Relaxed surfaces of CsS4Nb4Ta26 (I4/mmm)

Miller indices refer to the conventional cell with roughly a = 4.7 Å, c = 61.3 Å. A slab's termination, or an adsorbate's site, needn't be the most stable one. Unless it was free, the lattice is the bulk crystal's, which may come from another functional.

A (102) slab (5 Cs, 20 Nb, 20 S and 130 Ta atoms), relaxed in r2SCAN with the first 64 atoms held:
175
Lattice="4.692 0 0 0 61.9313 0 0 0 27.8052" pbc="T T F"
Nb 2.346 26.834 11.831
Nb 2.346 57.832 11.836
Ta 2.346 11.873 11.911
Ta 2.346 42.839 11.911
S 0 27.882 11.991
S 0 58.848 11.991
Ta 0 13.504 12.161
Ta 0 44.469 12.161
Ta 2.346 15.127 12.41
Cs 2.346 30.61 12.41
Ta 2.346 46.093 12.41
Ta 0 16.751 12.659
Ta 0 47.716 12.658
S 0 2.373 12.828
S 0 33.338 12.828
Ta 2.346 18.382 12.908
Ta 2.346 49.347 12.908
Nb 2.346 3.388 12.983
Nb 2.346 34.386 12.988
Ta 0 5.066 13.241
Ta 0 19.992 13.155
Ta 0 36.031 13.241
Ta 0 50.96 13.156
Ta 2.346 21.605 13.403
Ta 2.346 52.57 13.403
Ta 2.346 6.651 13.484
Ta 2.346 37.614 13.483
Ta 0 8.294 13.736
Ta 0 23.248 13.654
Ta 0 39.26 13.736
Ta 0 54.216 13.655
Ta 2.346 24.833 13.897
Ta 2.346 55.799 13.897
Ta 2.346 9.907 13.983
Ta 2.346 40.87 13.982
Nb 0 57.444 14.15
Ta 0 11.518 14.23
Nb 0 26.511 14.155
Ta 0 42.483 14.23
S 2.346 27.527 14.31
S 2.346 58.492 14.31
Ta 2.346 13.148 14.48
Ta 2.346 44.114 14.48
Ta 0 14.772 14.729
Ta 0 45.738 14.729
Cs 0 61.22 14.729
Ta 2.346 16.395 14.977
Ta 2.346 47.361 14.977
S 2.346 2.017 15.147
S 2.346 32.983 15.147
Ta 0 18.026 15.227
Ta 0 48.992 15.227
Nb 0 3.065 15.307
Nb 0 33.998 15.302
Ta 2.346 19.639 15.475
Ta 2.346 50.602 15.474
Ta 2.346 4.71 15.56
Ta 2.346 35.676 15.56
Ta 0 21.249 15.721
Ta 0 52.215 15.721
Ta 0 6.293 15.802
Ta 0 37.262 15.803
Ta 2.346 22.895 15.974
Ta 2.346 53.858 15.973
S 0 34.703 7.945
S 0 3.649 7.982
Nb 2.346 4.392 8.529
Nb 2.346 35.377 8.511
Ta 0 6.062 8.645
Ta 2.346 19.122 8.57
Ta 0 37.072 8.639
Ta 2.346 50.095 8.569
Ta 0 20.709 8.659
Ta 0 51.686 8.662
Ta 2.346 22.167 8.845
Ta 2.346 53.147 8.851
Ta 2.346 7.472 8.966
Ta 2.346 38.468 8.957
Ta 0 23.851 9.142
Ta 0 54.834 9.147
Ta 0 9.099 9.201
Ta 0 40.082 9.2
Ta 2.346 25.282 9.253
S 2.346 27.78 9.315
Ta 2.346 56.278 9.262
S 2.346 58.811 9.304
Ta 2.346 10.646 9.447
Ta 2.346 41.625 9.447
Nb 0 26.923 9.635
Nb 0 57.878 9.639
Cs 0 61.894 9.601
Ta 0 12.245 9.699
Ta 0 43.219 9.698
Ta 2.346 13.862 9.928
Ta 2.346 44.833 9.928
Ta 0 15.442 10.139
Ta 0 46.409 10.139
Ta 2.346 17.005 10.382
Ta 2.346 47.975 10.384
S 2.346 2.772 10.475
Ta 0 18.639 10.489
S 2.346 33.806 10.486
Ta 0 49.61 10.49
Nb 0 34.778 10.649
Nb 0 3.811 10.658
Ta 2.346 5.489 10.939
Ta 2.346 20.301 10.905
Ta 2.346 36.473 10.925
Ta 2.346 51.271 10.904
Ta 0 21.923 11.132
Ta 0 52.896 11.132
Ta 0 7.076 11.219
Ta 0 38.057 11.225
Ta 2.346 8.68 11.45
Ta 2.346 23.53 11.37
Ta 2.346 54.501 11.365
Ta 2.346 39.659 11.453
Ta 0 25.143 11.597
Ta 0 56.114 11.6
Ta 0 10.288 11.692
Ta 0 41.259 11.694
Ta 2.346 7.927 16.036
Ta 2.346 38.895 16.035
Ta 0 24.455 16.21
Ta 0 55.428 16.202
Ta 0 9.55 16.272
Ta 0 40.52 16.27
Ta 2.346 11.171 16.539
Nb 2.346 26.127 16.495
Ta 2.346 42.14 16.537
Nb 2.346 57.136 16.527
S 0 58.148 16.647
Ta 0 12.799 16.75
S 0 27.174 16.657
Ta 0 43.766 16.75
Ta 2.346 14.418 16.965
Ta 2.346 45.385 16.964
Ta 0 16.08 17.407
Ta 0 47.047 17.405
Nb 2.346 2.898 17.51
Ta 2.346 17.743 17.497
Nb 2.346 33.908 17.513
Ta 2.346 48.712 17.495
Cs 2.346 29.927 17.6
Ta 0 19.294 17.739
Ta 0 50.267 17.736
S 0 1.991 17.816
S 0 32.986 17.827
Ta 0 4.523 17.916
Ta 0 35.512 17.92
Ta 2.346 5.989 18.018
Ta 2.346 20.842 17.98
Ta 2.346 36.966 18.018
Ta 2.346 51.82 17.972
Ta 0 22.483 18.193
Ta 0 53.472 18.184
Ta 0 7.657 18.287
Ta 0 38.633 18.284
Ta 2.346 9.22 18.494
Ta 2.346 23.907 18.519
Ta 2.346 40.193 18.491
Ta 2.346 54.913 18.504
Nb 0 25.585 18.621
Nb 0 56.539 18.614
Ta 0 10.806 18.707
Ta 0 41.777 18.707
Ta 2.346 12.506 18.995
Ta 2.346 43.475 18.996
Ta 0 13.963 19.217
S 2.346 26.33 19.165
Ta 0 44.931 19.219
S 2.346 57.373 19.194
Ta 2.346 15.591 19.288
Ta 2.346 46.558 19.287
Cs 0 60.364 19.277

A (215) slab (5 Cs, 20 Nb, 20 S and 130 Ta atoms), relaxed in r2SCAN with the first 79 atoms held:
175
Lattice="10.4916 0 0 -5.2458 31.0544 0 0 0 29.5777" pbc="T T F"
Ta 6.295 15.592 12.481
Ta 3.147 8.936 12.557
Ta -3.147 27.244 12.613
Cs 0 1.772 12.721
Ta 4.197 20.633 12.682
Ta 8.393 7.355 12.828
Ta 1.049 13.966 12.76
Ta 2.098 25.663 12.884
Ta 6.295 12.358 13.035
Ta -1.049 19.007 12.96
Nb 3.147 5.682 13.115
Ta 4.197 17.388 13.238
Ta -3.147 24.024 13.165
S 0 30.106 13.187
S 8.393 4.67 13.289
Ta 1.049 10.752 13.311
Ta 2.098 22.416 13.44
Nb 5.246 29.061 13.366
Ta -1.049 15.769 13.515
Ta 6.295 9.111 13.592
Ta 0 27.421 13.647
Ta -3.147 20.81 13.716
Ta 4.197 14.143 13.794
Ta 1.049 7.533 13.862
Ta 5.246 25.843 13.918
Ta 2.098 19.184 13.994
Nb 6.295 5.892 14.144
Ta -1.049 12.537 14.069
Ta 0 24.201 14.199
S 3.147 30.284 14.221
S 1.049 4.847 14.323
Ta 4.197 10.929 14.345
Ta 7.344 17.565 14.272
Nb -2.098 29.271 14.395
Ta 2.098 15.947 14.549
Ta 5.246 22.596 14.474
Ta -1.049 9.291 14.625
Ta 0 20.987 14.75
Ta 3.147 27.598 14.681
Cs 6.295 2.127 14.789
Ta 7.344 14.32 14.828
Ta 4.197 7.71 14.896
Ta 5.246 19.361 15.028
Ta -2.098 26.017 14.952
Ta 2.098 12.712 15.104
Nb 9.442 6.037 15.183
Ta 3.147 24.379 15.233
Ta 0 17.743 15.306
S -4.197 30.461 15.255
S 4.197 5.024 15.357
Ta 7.344 11.106 15.379
Nb 1.049 29.416 15.434
Ta -2.098 22.771 15.509
Ta 5.246 16.124 15.583
Ta 2.098 9.465 15.66
Ta -4.197 27.775 15.715
Ta 3.147 21.165 15.784
Ta 7.344 7.887 15.931
Ta 0 14.498 15.862
Ta 1.049 26.197 15.986
Ta 5.246 12.892 16.137
Ta -2.098 19.539 16.062
Nb 2.098 6.246 16.212
Ta 3.147 17.92 16.34
Ta 6.295 24.556 16.267
S -1.049 30.638 16.289
S 7.344 5.201 16.391
Ta 0 11.284 16.413
Ta 1.049 22.95 16.542
Nb 4.197 29.626 16.463
Ta -2.098 16.301 16.617
Ta 5.246 9.645 16.694
Ta -1.049 27.953 16.749
Ta 6.295 21.342 16.818
Cs 2.098 2.481 16.857
Ta 3.147 14.675 16.896
Ta 0 8.064 16.965
Ta 4.197 26.371 17.02
Ta 1.049 19.715 17.097
Nb 0.038 27.583 8.44
Ta 5.33 26.351 8.704
Ta 0.125 24.774 8.922
S -2.102 28.927 8.934
Ta 5.363 23.281 9.242
Nb 3.169 27.983 9.367
Ta 0.101 21.694 9.542
Ta -2.069 26.4 9.536
Ta 3.184 25.027 9.749
Ta 5.34 20.094 9.809
Ta -2.065 23.387 10.043
S 1.072 29.36 9.987
Ta 0.1 18.48 10.099
Nb -4.17 28.375 10.227
Ta 3.222 21.865 10.318
Cs 4.039 1.875 10.373
Ta 5.32 16.9 10.369
Ta -2.031 20.223 10.604
Ta 1.047 26.752 10.628
Ta 0.085 15.293 10.653
Ta 5.317 13.668 10.921
Ta 3.215 18.644 10.888
Ta -4.216 25.234 10.889
S 4.242 29.612 11.014
S 1.907 4.573 11.141
Ta 0.059 12.049 11.197
Ta -2.031 17.035 11.159
Ta 1.037 23.637 11.151
Nb -1.03 28.717 11.278
Ta 3.218 15.416 11.446
Ta 6.288 22.029 11.4
Ta 5.309 10.434 11.465
Ta 4.196 26.994 11.59
Ta -2.025 13.803 11.72
Ta 1.044 20.433 11.673
Ta -0.025 8.773 11.752
Ta -1.062 25.432 11.891
Ta 5.209 7.265 12.012
Ta 3.224 12.176 12.006
Ta 6.28 18.824 11.954
S 5.229 4.773 12.1
Ta 4.183 23.815 12.125
S -3.133 29.889 12.101
Nb 0.082 5.721 12.209
Ta 1.044 17.21 12.238
Ta 8.441 10.593 12.279
Nb 2.091 28.931 12.314
Ta -1.066 22.204 12.386
Ta -2.082 13.104 17.191
Nb 5.253 6.377 17.264
Ta 6.3 18.098 17.34
Ta -1.097 24.715 17.299
Nb -3.229 29.586 17.369
S -0.014 5.419 17.477
Ta 3.161 11.492 17.452
S 2.115 30.535 17.478
Ta 1.065 16.484 17.624
Ta 4.12 23.132 17.572
Ta 2.135 28.043 17.566
Ta 8.406 9.876 17.687
Ta -3.122 26.535 17.825
Ta 6.3 14.875 17.905
Ta -1.122 21.505 17.857
Ta 3.149 8.313 17.988
Ta 4.126 19.892 18.132
Ta 2.035 24.874 18.113
Ta 1.057 13.279 18.177
Nb 8.374 6.591 18.3
Ta 6.308 11.671 18.427
Ta -1.117 18.273 18.419
Ta -3.207 23.259 18.381
S -5.054 30.735 18.437
S 3.102 5.696 18.563
Ta 1.068 10.074 18.688
Ta 4.129 16.664 18.69
Ta 2.027 21.64 18.657
Ta 6.297 8.556 18.95
Ta -3.233 20.015 18.925
Ta -1.116 15.085 18.974
Cs 8.551 2.379 19.205
Ta 2.024 18.408 19.209
Ta 4.122 13.443 19.26
Nb 1.022 6.933 19.351
Ta -1.083 11.921 19.535
Ta 7.244 16.828 19.479
S 6.272 5.948 19.591
Ta 4.16 10.281 19.829
Ta 2.004 15.214 19.769
Ta -1.078 8.908 20.042
Ta 7.243 13.614 20.036
Nb 4.175 7.325 20.21
Ta 1.982 12.027 20.336
S -1.045 6.381 20.644
Ta 7.219 10.534 20.656
Ta 2.014 8.957 20.874
Nb 7.306 7.725 21.137

A (213) slab (5 Cs, 20 Nb, 20 S and 130 Ta atoms), relaxed in r2SCAN with the first 68 atoms held:
175
Lattice="10.4916 0 0 -1.0492 30.7695 0 0 0 26.6865" pbc="T T F"
Ta 1.049 20.873 11.358
Ta 3.147 9.349 11.488
Ta 6.295 19.25 11.524
S 9.442 28.561 11.622
Ta 8.393 7.693 11.658
Ta 1.049 17.608 11.693
Nb 4.197 27.539 11.727
Ta 3.147 6.1 11.822
Ta 6.295 15.975 11.861
Ta 9.442 25.85 11.9
Nb 8.393 4.444 11.992
Ta 1.049 14.341 12.029
S 3.147 3.389 12.101
Ta 4.197 24.255 12.064
Ta 6.295 12.7 12.198
Ta 9.442 22.601 12.235
Cs 8.393 0.644 12.383
Ta 1.049 11.079 12.365
Ta 4.197 20.978 12.401
Ta 6.295 9.456 12.532
Ta 9.442 19.357 12.568
Ta 1.049 7.803 12.702
Ta 4.197 17.716 12.737
S 2.098 28.668 12.665
Nb 7.344 27.613 12.774
Ta 6.295 6.207 12.866
Ta 9.442 16.082 12.905
Ta 2.098 25.958 12.944
Nb 1.049 4.519 13.039
S 6.295 3.497 13.144
Ta 4.197 14.449 13.073
Ta 7.344 24.365 13.108
Ta 9.442 12.807 13.242
Ta 2.098 22.708 13.278
Ta 4.197 11.184 13.409
Ta 7.344 21.088 13.445
Ta 9.442 9.564 13.575
Ta 2.098 19.465 13.612
Ta 4.197 7.907 13.746
S 5.246 28.775 13.709
Ta 7.344 17.823 13.781
Nb 0 27.753 13.814
Ta 9.442 6.314 13.909
Ta 2.098 16.19 13.949
Ta 5.246 26.065 13.988
Nb 4.197 4.659 14.08
Ta 7.344 14.556 14.117
S 9.442 3.604 14.188
Ta 0 24.469 14.152
Ta 2.098 12.915 14.285
Ta 5.246 22.816 14.322
Cs 4.197 0.859 14.47
Ta 7.344 11.294 14.452
Ta 0 21.193 14.489
Ta 2.098 9.671 14.619
Ta 5.246 19.572 14.655
Ta 7.344 8.017 14.789
Ta 0 17.931 14.824
S 8.393 28.883 14.753
Nb 3.147 27.828 14.861
Ta 2.098 6.422 14.953
Ta 5.246 16.297 14.992
Ta 8.393 26.172 15.031
Nb 7.344 4.733 15.127
S 2.098 3.711 15.232
Ta 0 14.664 15.16
Ta 3.147 24.579 15.195
Ta 5.246 13.022 15.329
Cs 6.1 0.484 8.386
S -0.182 27.634 8.356
Ta 9.466 10.577 8.475
Ta 2.12 20.421 8.49
Ta 4.285 8.997 8.613
S 4.018 3.548 8.709
Ta 9.534 7.503 8.667
Ta 7.366 18.844 8.678
Ta 4.467 5.979 8.849
Ta 2.121 17.269 8.828
Nb 5.361 26.654 8.832
Ta 0.261 25.302 8.932
Nb 9.546 4.682 8.969
Ta 7.423 15.677 8.975
Ta 2.197 14.07 9.114
Ta 5.372 23.843 9.067
Ta 7.466 12.448 9.157
Ta 0.115 22.247 9.164
Ta 7.304 9.218 9.382
Ta 2.093 10.736 9.368
Ta 5.251 20.643 9.404
S 3.209 28.021 9.417
Ta -0.011 19.057 9.47
Ta 2.156 7.524 9.556
Ta 5.291 17.395 9.626
Ta 7.353 6.101 9.679
Nb 8.358 27.055 9.736
S 7.422 3.448 9.84
Ta 0.053 15.725 9.78
Ta 3.14 25.414 9.8
Cs 1.929 0.437 9.938
Nb 2.072 4.498 9.946
Ta 5.319 14.127 9.939
Ta 8.476 24.023 9.925
Ta 0.015 12.504 10.066
Ta 3.13 22.364 10.095
Ta 5.229 10.943 10.256
Ta 8.357 20.806 10.278
Ta -0.009 9.255 10.508
Ta 3.121 19.125 10.529
S 6.326 28.327 10.512
Nb 1.071 27.339 10.614
Ta 5.266 7.676 10.712
Ta 8.385 17.503 10.697
Ta 0.003 6.125 10.831
Ta 3.152 15.869 10.845
Nb 5.276 4.33 10.861
Ta 6.296 25.626 10.94
S 0.032 3.415 10.96
Ta 8.373 14.238 11.006
Ta 1.058 24.067 11.125
Ta 3.114 12.613 11.161
Ta 6.284 22.505 11.199
Ta 8.376 10.992 11.303
Ta 8.412 22.9 15.38
Ta 0.013 11.422 15.463
Ta 3.164 21.278 15.519
Ta 5.25 9.783 15.632
Ta -0.019 8.211 15.717
Ta 8.426 19.663 15.687
Ta 3.143 18.035 15.846
Ta 5.245 6.661 15.923
S 1.022 28.829 15.922
Ta 8.399 16.402 15.984
Ta 1.051 26.115 16.016
Nb 6.279 27.914 15.985
Ta 6.289 24.577 16.117
Nb -0.018 4.925 16.216
Ta 3.167 14.769 16.156
S 5.219 4.001 16.344
Ta 8.422 13.118 16.406
Ta 1.052 22.989 16.41
Ta 3.135 11.473 16.582
Ta 6.279 21.344 16.592
Ta 8.354 9.963 16.751
Ta 0.972 19.788 16.763
Ta 3.066 8.294 16.91
Ta 6.241 18.167 16.904
Nb 9.472 27.747 16.901
S 4.141 28.707 17.029
Nb 3.173 5.234 17.101
Ta 8.392 6.916 17.053
Ta 1.001 16.508 17.062
Ta 6.293 14.843 17.213
Ta 4.236 26.109 17.184
Ta 1.047 13.238 17.282
Ta 9.421 24.683 17.3
S 8.347 4.343 17.431
Ta 4.217 23.08 17.356
Ta 6.183 11.621 17.491
Ta 9.355 21.521 17.527
Ta 0.888 10.013 17.557
Ta 4.088 19.821 17.578
Cs 10.014 1.145 17.693
Ta 9.364 18.225 17.715
Ta 6.153 8.485 17.778
Ta 0.79 6.993 17.897
Ta 4.172 16.614 17.854
Nb 2 27.506 17.897
Nb 6.208 5.651 18.036
Ta 9.421 15.068 18.006
Ta 7.105 26.229 18.042
Ta 4.165 13.442 18.175
Ta 7.211 23.279 18.248
Ta 2.025 24.777 18.217
S 7.542 28.615 18.165
S 1.213 4.672 18.487

A (213) slab (5 Cs, 20 Nb, 20 S and 130 Ta atoms), relaxed in r2SCAN with the first 67 atoms held:
175
Lattice="10.4916 0 0 -1.0492 30.7695 0 0 0 26.7803" pbc="T T F"
Ta 0 9.242 11.451
Ta 3.147 19.143 11.488
Ta 5.246 7.588 11.621
S 6.295 28.453 11.585
Ta 8.393 17.502 11.657
Nb 1.049 27.399 11.694
Ta 0 5.992 11.785
Ta 3.147 15.868 11.825
Ta 6.295 25.743 11.864
Nb 5.246 4.304 11.959
Ta 8.393 14.234 11.993
Ta 1.049 24.15 12.028
S 0 3.282 12.064
Ta 3.147 12.593 12.161
Ta 6.295 22.494 12.198
Ta 8.393 10.97 12.328
Ta 1.049 20.873 12.365
Ta 3.147 9.349 12.495
Ta 6.295 19.25 12.532
S 9.442 28.561 12.629
Ta 8.393 7.693 12.665
Ta 1.049 17.608 12.7
Nb 4.197 27.539 12.734
Ta 3.147 6.1 12.829
Ta 6.295 15.975 12.868
Ta 9.442 25.85 12.908
Nb 8.393 4.444 12.999
Ta 1.049 14.341 13.036
S 3.147 3.389 13.108
Ta 4.197 24.255 13.072
Ta 6.295 12.7 13.205
Ta 9.442 22.601 13.242
Cs 8.393 0.644 13.39
Ta 1.049 11.079 13.372
Ta 4.197 20.978 13.409
Ta 6.295 9.456 13.539
Ta 9.442 19.357 13.575
Ta 1.049 7.803 13.709
Ta 4.197 17.716 13.744
S 2.098 28.668 13.672
Nb 7.344 27.613 13.781
Ta 6.295 6.207 13.873
Ta 9.442 16.082 13.912
Nb 1.049 4.519 14.046
Ta 2.098 25.958 13.951
Ta 4.197 14.449 14.08
Ta 7.344 24.365 14.115
S 6.295 3.497 14.151
Ta 9.442 12.807 14.249
Ta 2.098 22.708 14.285
Ta 4.197 11.184 14.416
Ta 7.344 21.088 14.452
Ta 9.442 9.564 14.582
Ta 2.098 19.465 14.619
S 5.246 28.775 14.716
Ta 4.197 7.907 14.753
Ta 7.344 17.823 14.788
Nb 0 27.753 14.821
Ta 9.442 6.314 14.916
Ta 2.098 16.19 14.956
Ta 5.246 26.065 14.995
Nb 4.197 4.659 15.087
Ta 7.344 14.556 15.124
S 9.442 3.604 15.195
Ta 0 24.469 15.159
Ta 2.098 12.915 15.292
Ta 5.246 22.816 15.329
S 7.134 27.521 8.314
Ta 9.472 20.304 8.449
Ta 6.353 7.371 8.615
Ta 1.184 8.875 8.566
Ta 4.221 18.738 8.632
S 0.878 3.538 8.673
Ta 1.277 5.932 8.774
Ta 9.466 17.163 8.784
Nb 2.207 26.517 8.79
Nb 6.403 4.645 8.922
Ta 7.614 25.192 8.893
Cs 6.723 0.08 8.971
Ta 4.278 15.554 8.957
Ta 2.239 23.71 9.019
Ta 9.521 13.935 9.093
Ta 7.466 22.138 9.126
Ta 4.31 12.345 9.245
Ta 9.539 10.627 9.303
Ta 7.33 18.943 9.423
Ta 2.103 20.525 9.365
S 0.053 27.84 9.39
Ta 9.469 7.478 9.52
Ta 4.173 9.086 9.46
Ta 4.165 6.03 9.648
Ta 2.148 17.281 9.586
Nb 5.194 26.897 9.699
S 4.263 3.405 9.777
Ta 7.405 15.629 9.754
Ta -0.016 25.271 9.756
Nb 9.42 4.387 9.918
Ta 2.167 14.01 9.902
Ta 5.325 23.911 9.888
Ta 7.418 12.371 10.057
Ta -0.02 22.25 10.057
Ta 2.113 10.817 10.224
Ta 5.207 20.7 10.233
Ta 7.342 9.169 10.41
Cs 1.934 0.424 10.465
Ta -0.026 19.012 10.49
S 3.179 28.199 10.465
Nb 8.399 27.252 10.579
Ta 2.113 7.58 10.699
Ta 5.236 17.397 10.656
Nb 2.135 4.274 10.838
Ta 7.344 6.041 10.801
Ta -0.003 15.753 10.804
S 7.372 3.314 10.903
Ta 3.141 25.506 10.909
Ta 5.245 14.13 10.983
Ta -0.032 12.502 11.129
Ta 8.396 23.955 11.087
Ta 3.135 22.392 11.165
Ta 5.229 10.883 11.3
Ta 8.384 20.75 11.311
Ta 7.353 11.308 15.469
Ta 0.017 21.175 15.48
Ta 2.111 9.666 15.615
Ta 7.342 8.103 15.693
Ta 5.278 19.556 15.651
Ta 0.001 17.927 15.797
Ta 2.105 6.551 15.872
Nb 3.111 27.783 15.942
S 8.365 28.743 15.877
Ta 5.248 16.304 15.977
Ta 8.393 26.017 15.979
Ta 0.009 14.66 16.124
Ta 3.133 24.477 16.081
Nb 7.338 4.805 16.202
Cs 4.361 0.864 16.315
S 2.067 3.858 16.315
Ta 5.272 13.045 16.291
Ta 8.396 22.888 16.37
Ta 0.039 11.358 16.547
Ta 3.133 21.241 16.557
Ta 5.266 9.807 16.723
Ta 8.319 19.686 16.723
Ta -0.079 8.146 16.892
Ta 3.079 18.047 16.878
Nb 6.317 27.67 16.863
Ta 5.262 6.786 17.025
Ta 8.333 16.429 17.027
S 0.983 28.653 17.003
Nb 0.052 5.16 17.081
Ta 1.081 26.027 17.132
Ta 3.098 14.776 17.194
Ta 1.073 22.971 17.32
Ta 6.269 24.579 17.26
S 5.193 4.217 17.39
Ta 3.143 11.532 17.415
Ta 8.407 13.114 17.357
Ta 0.936 19.713 17.535
Ta 6.198 21.43 17.478
Ta 8.271 9.92 17.654
Ta 6.216 18.122 17.688
Cs 10.064 1.207 17.81
Ta 3.007 8.348 17.762
Ta 0.967 16.503 17.823
Ta 8.124 6.865 17.888
Nb 9.335 27.412 17.858
Nb 3.038 5.54 17.991
Ta 6.272 14.895 17.996
Ta 3.969 26.125 18.007
Ta 1.025 13.32 18.148
S 4.368 28.52 18.107
Ta 4.062 23.182 18.214
Ta 9.385 24.686 18.165
Ta 6.265 11.753 18.331
S 8.604 4.537 18.467
